Relaxed structures from a DFT study of these cases:
- bis(ethylcyclopentadienyl)ruthenium adsorbed on a full inhibitor layer of butylphosphonic acid (bound by BuPO3H2 → PC4H10O3* + ½ H2; 5.4 per nm²) on bare Cu(111)
- the reaction Ru(EtCp)2 → C14H17Ru* + H* (by C-H scission; Ru(EtCp)2 = bis(ethylcyclopentadienyl)ruthenium) at a full inhibitor layer of butylphosphonic acid (bound by BuPO3H2 → PC4H10O3* + ½ H2; 5.4 per nm²) on bare Cu(111)
- the reaction Ru(EtCp)2 → Ru(EtCp)* + EtCp* (Ru(EtCp)2 = bis(ethylcyclopentadienyl)ruthenium) at a full inhibitor layer of butylphosphonic acid (bound by BuPO3H2 → PC4H10O3* + ½ H2; 5.4 per nm²) on bare Cu(111)
- the reaction [C4H9O3P]H* + Ru(EtCp)2 → [C4H9O3P]Ru(EtCp)* + EtCpH (Ru(EtCp)2 = bis(ethylcyclopentadienyl)ruthenium) at a full inhibitor layer of butylphosphonic acid (bound by BuPO3H2 → PC4H10O3* + ½ H2; 5.4 per nm²) on bare Cu(111)
- bis(ethylcyclopentadienyl)ruthenium adsorbed on a full inhibitor layer of butylphosphonic acid (bound by BuPO3H2 → PC4H10O3* + ½ H2; 5.4 per nm²), less one molecule per cell, on bare Cu(111)
- the reaction Ru(EtCp)2 → C14H17Ru* + H* (by C-H scission; Ru(EtCp)2 = bis(ethylcyclopentadienyl)ruthenium) at a full inhibitor layer of butylphosphonic acid (bound by BuPO3H2 → PC4H10O3* + ½ H2; 5.4 per nm²), less one molecule per cell, on bare Cu(111)
- the reaction Ru(EtCp)2 → Ru(EtCp)* + EtCp* (Ru(EtCp)2 = bis(ethylcyclopentadienyl)ruthenium) at a full inhibitor layer of butylphosphonic acid (bound by BuPO3H2 → PC4H10O3* + ½ H2; 5.4 per nm²), less one molecule per cell, on bare Cu(111)
- the reaction [C4H9O3P]H* + Ru(EtCp)2 → [C4H9O3P]Ru(EtCp)* + EtCpH (Ru(EtCp)2 = bis(ethylcyclopentadienyl)ruthenium) at a full inhibitor layer of butylphosphonic acid (bound by BuPO3H2 → PC4H10O3* + ½ H2; 5.4 per nm²), less one molecule per cell, on bare Cu(111)

They can include metastable forms and reference structures, such as a clean host or a free molecule. Learned potentials proposed many of the starting structures, and made any amorphous part.

A slab (C46Cu108H98O24P8Ru), relaxed in r2SCAN+rVV10 with the first 54 atoms held:
285
Lattice="13.0813 0 0 -6.5407 11.3288 0 0 0 35" pbc="T T F"
Cu 2.907 0 6
Cu 7.267 0 6
Cu 11.628 0 6
Cu 0.727 1.259 6
Cu 5.087 1.259 6
Cu 9.448 1.259 6
Cu -1.454 2.518 6
Cu 2.907 2.518 6
Cu 7.267 2.518 6
Cu 0.727 3.776 6
Cu 5.087 3.776 6
Cu 9.448 3.776 6
Cu -1.454 5.035 6
Cu 2.907 5.035 6
Cu 7.267 5.035 6
Cu -3.634 6.294 6
Cu 0.727 6.294 6
Cu 5.087 6.294 6
Cu -1.454 7.553 6
Cu 2.907 7.553 6
Cu 7.267 7.553 6
Cu -3.634 8.811 6
Cu 0.727 8.811 6
Cu 5.087 8.811 6
Cu -5.814 10.07 6
Cu -1.453 10.07 6
Cu 2.907 10.07 6
Cu 1.454 0 8.055
Cu 5.814 0 8.055
Cu 10.174 0 8.055
Cu -0.727 1.259 8.055
Cu 3.634 1.259 8.055
Cu 7.994 1.259 8.055
Cu 1.454 2.518 8.055
Cu 5.814 2.518 8.055
Cu 10.174 2.518 8.055
Cu -0.727 3.776 8.055
Cu 3.634 3.776 8.055
Cu 7.994 3.776 8.055
Cu -2.907 5.035 8.055
Cu 1.454 5.035 8.055
Cu 5.814 5.035 8.055
Cu -0.727 6.294 8.055
Cu 3.634 6.294 8.055
Cu 7.994 6.294 8.055
Cu -2.907 7.553 8.055
Cu 1.454 7.553 8.055
Cu 5.814 7.553 8.055
Cu -5.087 8.811 8.055
Cu -0.727 8.811 8.055
Cu 3.634 8.811 8.055
Cu -2.907 10.07 8.055
Cu 1.454 10.07 8.055
Cu 5.814 10.07 8.055
Cu 4.352 0.012 10.133
Cu 2.19 1.241 10.094
Cu 10.877 1.241 10.092
Cu 6.534 1.265 10.147
Cu -0.018 2.5 10.077
Cu 4.364 2.498 10.087
Cu 8.728 2.508 10.144
Cu 2.168 3.76 10.093
Cu 6.551 3.768 10.127
Cu -0.007 5.001 10.124
Cu 4.353 5.034 10.093
Cu 8.716 5.005 10.089
Cu -2.184 6.253 10.087
Cu 6.525 6.285 10.115
Cu -0.001 7.521 10.073
Cu 8.712 7.562 10.09
Cu -2.206 8.811 10.078
Cu 2.169 8.764 10.082
Cu 4.363 10.037 10.081
Cu -0.009 10.066 10.063
Cu 2.165 11.318 10.071
Cu 6.531 11.289 10.075
Cu 10.902 3.758 10.164
Cu 2.164 6.276 10.161
Cu 4.333 7.521 10.161
Cu 6.52 8.802 10.155
Cu -4.383 10.059 10.167
Cu 0.735 1.201 12.014
Cu -3.606 6.308 12.032
Cu -1.47 7.537 12.025
Cu 0.684 8.788 12.035
Cu 2.887 10.009 12.011
Cu 9.425 1.171 12.141
Cu 2.902 2.468 12.086
Cu 11.622 2.451 12.141
Cu 0.727 3.67 12.13
Cu 5.109 3.771 12.059
Cu 2.889 5.023 12.119
Cu 7.288 5.026 12.136
Cu 7.273 7.574 12.116
Cu -1.453 10.063 12.068
Cu 0.726 11.292 12.109
Cu 5.045 11.261 12.057
Cu 2.909 0.006 12.174
Cu 5.135 1.24 12.235
Cu 7.286 2.533 12.184
Cu 9.501 3.744 12.211
Cu -1.458 5.013 12.218
Cu 0.693 6.241 12.165
Cu 5.094 6.251 12.19
Cu -3.605 8.807 12.195
Cu 5.042 8.773 12.174
Cu 2.828 7.514 12.281
Cu 7.241 10.051 12.256
O 3.66 3.549 13.674
O 8.285 6.134 13.716
O 11.854 0.945 13.777
O -0.311 5.692 13.937
O 0.318 9.339 13.884
O 2.821 0.05 14.125
O 8.855 0.477 14.092
O 7.761 2.752 14.083
O 4.54 8.633 14.08
O 0.691 3.387 14.158
O 5.255 6.197 14.227
O -3.033 8.941 14.185
O 5.187 1.658 14.309
O 10.069 4.457 14.276
O 2.017 7.508 14.326
O 6.848 10.34 14.304
P 4.446 2.887 14.828
P 9.219 5.609 14.827
P 12.653 0.223 14.873
P 8.462 1.708 14.931
H 0.663 2.1 14.947
P 0.374 4.699 14.884
H 5.387 4.862 14.944
H -2.964 7.645 14.865
P 5.172 7.554 14.939
P 1.197 8.659 14.926
H 6.77 8.96 14.936
H 5.058 0.29 14.996
H 9.978 3.197 15.049
H 1.896 6.232 14.972
P -3.125 10.269 14.96
H 2.31 10.513 14.955
O 6.621 8.037 15.337
O 5.417 3.963 15.42
O 1.695 5.329 15.439
O -2.929 6.744 15.355
O -1.694 10.729 15.434
O 0.552 1.263 15.513
O 9.747 2.348 15.57
O 2.161 9.722 15.566
H 2.667 1.731 15.857
H -0.502 7.357 15.917
H 4.398 10.301 15.911
H 6.82 0.404 16.02
H -1.357 3.589 16.013
H 7.592 4.328 15.955
C 3.381 2.479 16.199
C 5.061 11.101 16.245
C 7.476 1.21 16.349
C -0.629 4.337 16.327
C 8.243 5.152 16.252
H 3.546 6.554 16.318
C 0.161 8.145 16.289
H -4.847 9.316 16.262
H 10.984 0.659 16.411
H 2.828 3.401 16.402
H 7.603 6.025 16.416
C 4.295 7.328 16.494
H -0.473 9.023 16.456
C -4.017 9.982 16.492
H 6.838 2.07 16.574
H -1.19 5.245 16.568
H 3.753 8.258 16.686
H -4.449 10.945 16.778
H 4.614 1.059 17.277
H 0.724 2.944 17.275
H 9.75 4.027 17.314
H -2.746 8.449 17.34
H 1.434 6.83 17.445
H 6.37 9.811 17.394
H 2.347 11.256 17.357
C 4.107 2.011 17.463
C 0.135 3.822 17.548
C 9.027 4.819 17.521
H 5.751 6.066 17.478
C 5.787 10.725 17.539
C 8.239 0.77 17.598
C 0.852 7.745 17.59
C -3.208 9.393 17.647
H 4.886 2.733 17.733
C 5.166 6.965 17.697
H -0.041 0.185 17.806
H 9.6 5.696 17.845
H 0.838 4.584 17.9
H 5.884 7.769 17.878
H 1.561 8.528 17.885
H -2.392 10.072 17.917
H 8.884 1.581 17.95
H 3.022 5.22 18.034
H -1.544 2.713 18.286
H 7.479 3.54 18.285
H 0.04 10.931 18.301
H 2.374 1.115 18.368
H -0.929 6.829 18.372
H 4.05 9.787 18.383
C 3.14 1.855 18.631
H 8.174 8.464 18.573
C 7.274 0.353 18.704
C -0.824 3.447 18.671
C 8.112 4.357 18.652
C -0.164 7.541 18.708
C 4.802 10.527 18.684
H 10.793 0.132 18.844
H 2.606 2.797 18.778
H 4.422 4.551 18.859
H 7.429 5.168 18.926
C 3.663 5.337 18.913
C 4.325 6.706 18.948
H -0.689 8.485 18.883
C -4.101 9.151 18.861
H 6.654 1.213 18.985
H -1.412 4.327 18.952
H 3.565 7.49 19.045
H -4.592 10.093 19.133
H 9.551 3.064 19.628
H 0.4 1.955 19.662
H 2.019 10.237 19.686
H 4.356 0.503 19.824
H 3.052 5.155 19.799
H 4.953 6.784 19.841
C 3.825 1.454 19.929
C -0.128 2.881 19.901
C 8.887 3.895 19.878
H 0.938 6.077 19.86
H -2.948 7.603 19.858
H 5.982 9.141 19.878
C 1.431 11.124 19.937
C 0.46 7.048 20.004
C 5.452 10.091 19.988
C -3.36 8.594 20.067
H 4.56 2.208 20.228
H 0.607 3.586 20.3
H 9.504 4.704 20.28
H 6.174 10.835 20.337
H 8.653 0.531 20.372
H 1.224 7.745 20.362
H -2.528 9.244 20.352
H 3.107 1.349 20.745
H -0.845 2.663 20.696
H 8.221 3.57 20.678
H 7.205 6.919 20.716
H 0.712 10.842 20.709
H 5.496 4.824 20.846
H -0.287 6.938 20.793
H 4.701 9.96 20.77
H -4.022 8.505 20.931
C 7.122 6.211 21.528
H 6.552 1.923 21.602
C 6.219 5.106 21.597
H 3.198 4.641 22.128
H 3.384 7.62 22.118
H 1.835 5.759 22.154
C 6.539 1.907 22.694
C 2.336 4.967 22.714
C 7.917 6.199 22.714
H 1.639 4.132 22.799
C 6.444 4.406 22.825
H 4.76 3.109 22.903
H 5.327 9.317 22.897
H 6.061 0.978 23.011
H 7.576 1.89 23.036
H 8.699 6.901 22.963
C 3.945 7.557 23.038
C 5.798 3.127 23.247
Ru 5.813 6.454 23.249
C 4.974 8.459 23.449
C 7.499 5.091 23.511
C 2.775 5.454 24.089
C 3.783 6.559 24.055
H 5.768 3.08 24.34
H 7.909 4.807 24.469
H 1.895 5.798 24.646
H 3.192 4.621 24.664
C 5.456 8.027 24.72
C 4.725 6.859 25.091
H 6.234 8.502 25.299
H 4.849 6.294 26.003

A slab (C46Cu108H98O24P8Ru), relaxed in r2SCAN+rVV10 with the first 54 atoms held:
285
Lattice="13.0813 0 0 -6.5407 11.3288 0 0 0 35" pbc="T T F"
Cu 2.907 0 6
Cu 7.267 0 6
Cu 11.628 0 6
Cu 0.727 1.259 6
Cu 5.087 1.259 6
Cu 9.448 1.259 6
Cu -1.454 2.518 6
Cu 2.907 2.518 6
Cu 7.267 2.518 6
Cu 0.727 3.776 6
Cu 5.087 3.776 6
Cu 9.448 3.776 6
Cu -1.454 5.035 6
Cu 2.907 5.035 6
Cu 7.267 5.035 6
Cu -3.634 6.294 6
Cu 0.727 6.294 6
Cu 5.087 6.294 6
Cu -1.454 7.553 6
Cu 2.907 7.553 6
Cu 7.267 7.553 6
Cu -3.634 8.811 6
Cu 0.727 8.811 6
Cu 5.087 8.811 6
Cu -5.814 10.07 6
Cu -1.453 10.07 6
Cu 2.907 10.07 6
Cu 1.454 0 8.055
Cu 5.814 0 8.055
Cu 10.174 0 8.055
Cu -0.727 1.259 8.055
Cu 3.634 1.259 8.055
Cu 7.994 1.259 8.055
Cu 1.454 2.518 8.055
Cu 5.814 2.518 8.055
Cu 10.174 2.518 8.055
Cu -0.727 3.776 8.055
Cu 3.634 3.776 8.055
Cu 7.994 3.776 8.055
Cu -2.907 5.035 8.055
Cu 1.454 5.035 8.055
Cu 5.814 5.035 8.055
Cu -0.727 6.294 8.055
Cu 3.634 6.294 8.055
Cu 7.994 6.294 8.055
Cu -2.907 7.553 8.055
Cu 1.454 7.553 8.055
Cu 5.814 7.553 8.055
Cu -5.087 8.811 8.055
Cu -0.727 8.811 8.055
Cu 3.634 8.811 8.055
Cu -2.907 10.07 8.055
Cu 1.454 10.07 8.055
Cu 5.814 10.07 8.055
Cu 4.351 0.007 10.14
Cu 2.193 1.236 10.089
Cu 10.876 1.242 10.084
Cu -0.019 2.498 10.073
Cu 4.364 2.494 10.087
Cu 8.724 2.514 10.139
Cu 2.167 3.758 10.091
Cu 6.546 3.77 10.123
Cu -0.004 5.002 10.121
Cu 4.35 5.03 10.093
Cu 8.715 5.007 10.089
Cu -2.182 6.258 10.091
Cu 6.523 6.285 10.113
Cu -0.003 7.52 10.073
Cu 8.712 7.561 10.09
Cu -2.202 8.813 10.086
Cu 2.169 8.763 10.085
Cu 4.361 10.035 10.078
Cu -0.004 10.073 10.075
Cu 2.163 11.318 10.072
Cu 6.529 11.286 10.072
Cu 6.532 1.261 10.154
Cu 10.901 3.76 10.159
Cu 2.165 6.275 10.166
Cu 4.332 7.518 10.158
Cu 6.518 8.799 10.156
Cu -4.385 10.055 10.168
Cu 0.734 1.193 12.003
Cu -3.605 6.307 12.035
Cu -1.464 7.539 12.037
Cu 0.702 8.796 12.036
Cu 2.889 10.011 12.014
Cu 5.039 11.265 12.048
Cu 9.427 1.193 12.122
Cu 11.625 2.445 12.137
Cu 2.896 2.458 12.08
Cu 0.724 3.66 12.123
Cu 5.099 3.762 12.061
Cu 2.886 5.013 12.124
Cu 7.281 5.027 12.13
Cu 7.269 7.572 12.115
Cu -1.441 10.071 12.083
Cu 0.742 11.309 12.141
Cu 5.127 1.239 12.243
Cu 7.28 2.551 12.173
Cu 9.507 3.749 12.212
Cu -1.453 5.014 12.203
Cu 0.7 6.233 12.17
Cu 5.089 6.239 12.186
Cu -3.605 8.802 12.196
Cu 5.039 8.765 12.172
Cu -3.636 11.324 12.178
Cu 2.831 7.509 12.294
Cu 7.226 10.049 12.257
O 3.596 3.538 13.682
O 8.242 6.112 13.704
O 11.713 0.903 13.801
O -0.374 5.623 13.93
O 0.122 9.112 13.882
O 8.598 0.422 14.039
O 2.727 0.003 14.128
O 7.612 2.743 14.101
O 0.635 3.321 14.146
O 4.448 8.561 14.06
O 5.216 6.145 14.228
O -3.153 8.884 14.203
O 5.09 1.624 14.321
O 9.968 4.376 14.273
O 6.74 10.307 14.292
O 1.941 7.412 14.36
P 4.353 2.854 14.842
P 9.155 5.556 14.817
P 12.534 0.178 14.876
P 8.29 1.661 14.914
H 0.57 2.039 14.943
P 0.292 4.621 14.883
P 5.098 7.501 14.935
H -3.027 7.581 14.87
P 1.064 8.534 14.931
H 6.675 8.936 14.928
H 2.091 10.451 14.901
H 4.961 0.244 14.989
H 9.862 3.09 15.02
H 5.318 4.81 14.97
H 1.812 6.151 15.004
P -3.217 10.221 14.962
O -2.957 6.667 15.331
O 6.533 8.016 15.342
O -1.774 10.67 15.409
O 0.433 1.214 15.521
O 9.623 2.233 15.519
O 5.314 3.923 15.467
O 1.592 5.253 15.481
O 1.985 9.662 15.52
H 2.554 1.696 15.835
H 7.477 4.341 15.946
H 4.289 10.237 15.912
H -1.443 3.468 15.967
H -0.579 7.213 15.984
H 6.66 0.384 16.054
C 3.271 2.433 16.197
C 8.165 5.134 16.244
C -0.739 4.232 16.299
H 3.473 6.483 16.302
C 0.067 8.026 16.326
H -4.959 9.33 16.27
C 4.953 11.036 16.25
H 10.873 0.591 16.423
C 7.341 1.176 16.361
H 2.725 3.356 16.413
H 7.567 6.035 16.419
H -1.326 5.127 16.528
C 4.213 7.263 16.485
H -0.587 8.892 16.477
C -4.098 9.955 16.502
H 6.728 2.048 16.61
H 3.661 8.187 16.678
H -4.486 10.93 16.81
H 4.47 0.974 17.262
H 0.637 2.882 17.275
H 9.604 3.913 17.29
H -2.866 8.361 17.299
H 2.247 11.213 17.312
H 6.266 9.742 17.387
C 3.983 1.933 17.458
C 0.008 3.736 17.537
C 8.943 4.755 17.504
H 5.676 6.008 17.464
H 1.4 6.786 17.492
C 5.691 10.659 17.535
C 8.133 0.714 17.584
C 0.783 7.679 17.627
C -3.302 9.308 17.636
H 4.777 2.635 17.739
C 5.084 6.901 17.689
H 12.953 0.115 17.79
H 9.582 5.591 17.812
H 8.775 1.524 17.945
H 0.673 4.52 17.913
H 5.795 7.71 17.876
H 1.461 8.495 17.904
H -2.466 9.956 17.923
H 2.889 5.178 18.046
H 11.422 2.572 18.218
H 7.329 3.587 18.315
H -0.035 10.832 18.281
H 2.223 1.076 18.35
H -0.939 6.683 18.439
H 3.966 9.731 18.414
H 8.06 8.394 18.535
C 3.013 1.785 18.624
C -0.968 3.318 18.629
C 7.189 0.258 18.693
C 8.02 4.368 18.658
C 4.722 10.474 18.695
H 2.508 2.741 18.793
H 4.323 4.478 18.781
C -0.218 7.45 18.752
C -4.199 9.051 18.844
H 10.716 0.081 18.853
H -1.584 4.18 18.907
H 7.395 5.226 18.932
C 3.573 5.266 18.894
C 4.249 6.628 18.941
H -0.799 8.366 18.898
H 6.557 1.101 18.999
H 3.498 7.418 19.062
H -4.666 9.995 19.149
H 0.266 1.842 19.632
H 9.411 3.016 19.624
H 1.976 10.148 19.625
H 4.195 0.374 19.781
H 3.008 5.062 19.806
H 4.886 6.681 19.829
H -3.056 7.455 19.772
C 3.691 1.336 19.91
C -0.284 2.757 19.867
C 8.788 3.876 19.878
H 0.98 6.1 19.949
H 5.9 9.089 19.888
C 1.37 11.014 19.905
C -3.471 8.433 20.029
C 5.396 10.053 19.992
C 0.432 7.039 20.064
H 4.448 2.062 20.221
H 0.432 3.474 20.278
H 9.446 4.658 20.269
H 6.143 10.788 20.304
H 8.58 0.425 20.354
H 1.142 7.8 20.401
H -2.644 9.067 20.359
H 2.973 1.234 20.728
H -1.008 2.523 20.651
H 8.116 3.584 20.686
H 0.665 10.694 20.675
H 5.423 4.541 20.752
H 4.664 9.959 20.797
H 6.937 6.775 20.909
H -0.309 6.901 20.854
H -4.143 8.296 20.88
H 6.528 1.734 21.475
C 6.014 4.851 21.601
C 6.817 6.031 21.681
H 2.772 6.809 21.94
H 2.839 4.004 21.973
H 1.319 4.888 22.119
C 6.437 1.645 22.56
C 1.97 4.166 22.616
H 4.569 2.709 22.71
H 1.421 3.227 22.694
H 4.383 8.821 22.714
H 5.999 0.669 22.78
C 6.157 4.119 22.823
C 3.291 6.875 22.884
H 7.446 1.669 22.978
C 7.462 6.035 22.954
C 5.578 2.777 23.126
Ru 5.292 6.081 23.241
H 8.145 6.787 23.317
C 4.146 7.942 23.292
C 7.056 4.861 23.655
C 3.229 5.912 23.944
C 2.398 4.669 23.988
H 5.478 2.664 24.209
H 2.957 3.889 24.516
H 7.38 4.565 24.641
H 1.504 4.864 24.593
C 4.618 7.652 24.605
C 4.055 6.403 25.005
H 5.27 8.274 25.197
H 4.206 5.915 25.956

A slab (C42Cu108H88O21P7Ru), relaxed in r2SCAN+rVV10 with the first 54 atoms held:
267
Lattice="13.0813 0 0 -6.5407 11.3288 0 0 0 32.5" pbc="T T F"
Cu 2.907 0 6
Cu 7.267 0 6
Cu 11.628 0 6
Cu 0.727 1.259 6
Cu 5.087 1.259 6
Cu 9.448 1.259 6
Cu -1.454 2.518 6
Cu 2.907 2.518 6
Cu 7.267 2.518 6
Cu 0.727 3.776 6
Cu 5.087 3.776 6
Cu 9.448 3.776 6
Cu -1.454 5.035 6
Cu 2.907 5.035 6
Cu 7.267 5.035 6
Cu -3.634 6.294 6
Cu 0.727 6.294 6
Cu 5.087 6.294 6
Cu -1.454 7.553 6
Cu 2.907 7.553 6
Cu 7.267 7.553 6
Cu -3.634 8.811 6
Cu 0.727 8.811 6
Cu 5.087 8.811 6
Cu -5.814 10.07 6
Cu -1.453 10.07 6
Cu 2.907 10.07 6
Cu 1.454 0 8.056
Cu 5.814 0 8.056
Cu 10.174 0 8.056
Cu -0.727 1.259 8.056
Cu 3.634 1.259 8.056
Cu 7.994 1.259 8.056
Cu 1.454 2.518 8.056
Cu 5.814 2.518 8.056
Cu 10.174 2.518 8.056
Cu -0.727 3.776 8.056
Cu 3.634 3.776 8.056
Cu 7.994 3.776 8.056
Cu -2.907 5.035 8.056
Cu 1.454 5.035 8.056
Cu 5.814 5.035 8.056
Cu -0.727 6.294 8.056
Cu 3.634 6.294 8.056
Cu 7.994 6.294 8.056
Cu -2.907 7.553 8.056
Cu 1.454 7.553 8.056
Cu 5.814 7.553 8.056
Cu -5.087 8.811 8.056
Cu -0.727 8.811 8.056
Cu 3.634 8.811 8.056
Cu -2.907 10.07 8.056
Cu 1.454 10.07 8.056
Cu 5.814 10.07 8.056
Cu 4.346 0.002 10.092
Cu 2.178 1.243 10.135
Cu 6.535 1.237 10.099
Cu 10.898 1.229 10.091
Cu -0.001 2.512 10.083
Cu 4.341 2.508 10.085
Cu 8.735 2.489 10.121
Cu 2.167 3.755 10.127
Cu 6.544 3.764 10.096
Cu 10.898 3.77 10.118
Cu 0.004 5.042 10.108
Cu 4.351 5.022 10.115
Cu 8.724 4.993 10.099
Cu -2.179 6.277 10.146
Cu 2.163 6.291 10.103
Cu 6.526 6.261 10.098
Cu -0.031 7.543 10.104
Cu 4.372 7.524 10.12
Cu 8.712 7.515 10.067
Cu -2.184 8.794 10.082
Cu 2.189 8.811 10.103
Cu 6.513 8.81 10.127
Cu -4.382 10.057 10.099
Cu -0.021 10.072 10.1
Cu 4.355 10.054 10.139
Cu 2.156 11.308 10.11
Cu 6.541 11.304 10.099
Cu -3.676 8.753 12.039
Cu 5.063 1.247 12.092
Cu 9.451 1.209 12.132
Cu 0.755 1.256 12.097
Cu 7.297 2.494 12.087
Cu 11.62 2.485 12.073
Cu 0.716 3.772 12.121
Cu 5.083 3.762 12.086
Cu 2.892 5.038 12.115
Cu 7.273 4.991 12.126
Cu 9.449 6.252 12.102
Cu 0.737 6.384 12.14
Cu 7.246 7.533 12.055
Cu 2.901 7.557 12.108
Cu 0.717 8.836 12.071
Cu -1.473 10.067 12.084
Cu -3.647 11.298 12.142
Cu 5.116 11.301 12.12
Cu 2.889 2.51 12.195
Cu 9.483 3.681 12.203
Cu -1.445 5.008 12.163
Cu 5.088 6.232 12.185
Cu -1.478 7.558 12.2
Cu 5.07 8.78 12.199
Cu 2.886 10.045 12.168
Cu 7.284 10.006 12.199
Cu 0.669 11.311 12.18
O -0.401 1.011 13.793
O 5.562 2.438 13.766
O 8.307 5.851 13.794
O -0.146 4.239 13.918
O -2.565 10.365 13.88
O 3.096 11.327 13.888
O 0.593 6.685 14.142
O -2.212 7.867 14.131
O 4.38 8.525 14.12
O 5.202 6.114 14.229
O 9.35 3.591 14.297
O -5.806 10.13 14.273
O 0.592 11.24 14.253
O 3.124 2.481 14.421
H 2.395 3.91 14.698
O 2.178 4.882 14.738
P 0.639 5.289 14.72
P 9.024 4.983 14.839
H -2.528 6.575 14.83
P -2.223 9.225 14.843
P 0.261 0.134 14.862
P 8.5 0.137 14.908
P 4.576 2.64 14.921
H 6.795 8.804 14.924
H 2.079 1.44 15.025
H 8.894 2.317 15.047
H 4.923 4.859 14.97
P 5.067 7.458 14.957
H -0.276 10.184 14.973
O -2.743 5.697 15.3
O 6.495 7.961 15.397
O -0.835 9.521 15.503
O 1.44 0.89 15.57
O 8.584 1.534 15.613
O 4.789 4.039 15.574
H -4.281 8.652 15.807
H 4.929 10.453 15.755
H 4.696 0.517 15.935
H 1.809 9.318 15.85
H 7.128 4.263 16.045
H 3.353 6.483 16.241
C -3.386 9.141 16.203
C 5.649 11.153 16.188
C 4.881 1.534 16.287
H -1.202 3.569 16.313
C 8.012 4.854 16.304
C 2.109 10.291 16.256
H 11.657 0.76 16.384
C 0.104 5.267 16.433
H -3.676 10.17 16.443
H 5.951 1.608 16.514
H 7.664 5.872 16.513
H -0.716 5.981 16.535
C 4.172 7.167 16.49
H 3.165 10.222 16.518
H 0.453 3.144 16.712
H 3.717 8.119 16.775
C -0.336 3.882 16.907
H 0.942 5.642 17.033
H 2.964 1.831 17.244
H -2.587 7.389 17.201
H 6.837 9.682 17.229
H 0.253 10.845 17.234
H 9.093 3.257 17.28
H 5.42 5.642 17.386
C 4.025 1.869 17.512
C 8.735 4.264 17.513
C -2.896 8.409 17.454
C 1.293 10.645 17.503
C 6.282 10.595 17.462
C 5.009 6.621 17.649
H 9.619 4.869 17.74
H 4.231 2.896 17.832
H 5.861 7.287 17.829
H -6.067 11.313 17.847
H 8.232 0.238 17.942
H -2.011 8.912 17.859
H 8.219 7.827 18.079
H 0.912 8.614 18.081
H 4.586 9.491 18.173
H 11.029 2.213 18.327
H -2.419 11.212 18.334
C -0.673 3.885 18.39
H 6.92 3.649 18.484
C -4.001 8.357 18.505
C 1.326 9.524 18.535
C 5.246 10.286 18.537
H -1.424 4.659 18.587
C 4.278 0.915 18.673
C 7.829 4.211 18.736
H 3.336 5.827 18.727
H -4.346 9.378 18.707
H 4.61 11.163 18.696
H -0.401 1.775 18.774
H 2.369 9.299 18.787
C -1.173 2.54 18.889
C 4.177 6.503 18.919
H 5.33 0.98 18.973
H 0.211 4.18 18.961
H 7.501 5.227 18.978
H 3.739 7.482 19.144
H 2.322 1.117 19.588
H -3.196 6.687 19.637
H -0.504 10.003 19.598
H 8.791 2.549 19.743
H 1.639 6.884 19.745
H 6.484 8.958 19.722
C -3.579 7.698 19.808
C 0.561 9.868 19.806
C 3.377 1.21 19.863
H -1.449 2.58 19.946
C 8.506 3.584 19.946
C 5.874 9.855 19.855
H 5.286 4.98 20.005
C 4.962 6.017 20.13
H 3.53 2.233 20.221
H 9.419 4.127 20.209
H 0.93 10.801 20.241
H 5.859 6.624 20.284
H -2.791 8.277 20.297
H 6.523 10.64 20.254
C 1.085 6.225 20.393
H -0.934 7.183 20.447
H 8.667 7.624 20.509
H 0.661 9.084 20.559
H 5.114 9.633 20.607
H 3.568 0.532 20.697
H 7.85 3.588 20.82
C -0.283 6.383 20.766
H 2.58 4.646 20.936
C 1.579 5.04 21.025
H 4.361 6.079 21.04
C -0.632 5.299 21.627
C 0.519 4.46 21.796
H 0.32 2.354 21.856
H -1.598 5.131 22.084
H 2.701 2.794 22.481
Ru 0.956 6.471 22.546
C 0.562 3.169 22.551
H 2.985 8.562 22.675
H -2.148 7.543 22.969
H 0.42 9.292 23.04
C 1.901 2.877 23.218
H -0.234 3.176 23.301
C 2.261 8.046 23.289
C 0.899 8.432 23.484
H -1.898 9.147 23.655
H 1.864 1.937 23.77
H 2.166 3.679 23.909
C -2.14 8.112 23.901
C 2.493 6.852 24.039
H 3.423 6.305 24.092
H -3.144 8.099 24.326
C 0.274 7.478 24.352
C 1.271 6.506 24.696
C -1.128 7.522 24.876
H -1.427 6.508 25.154
H 1.113 5.653 25.34
H -1.136 8.108 25.804
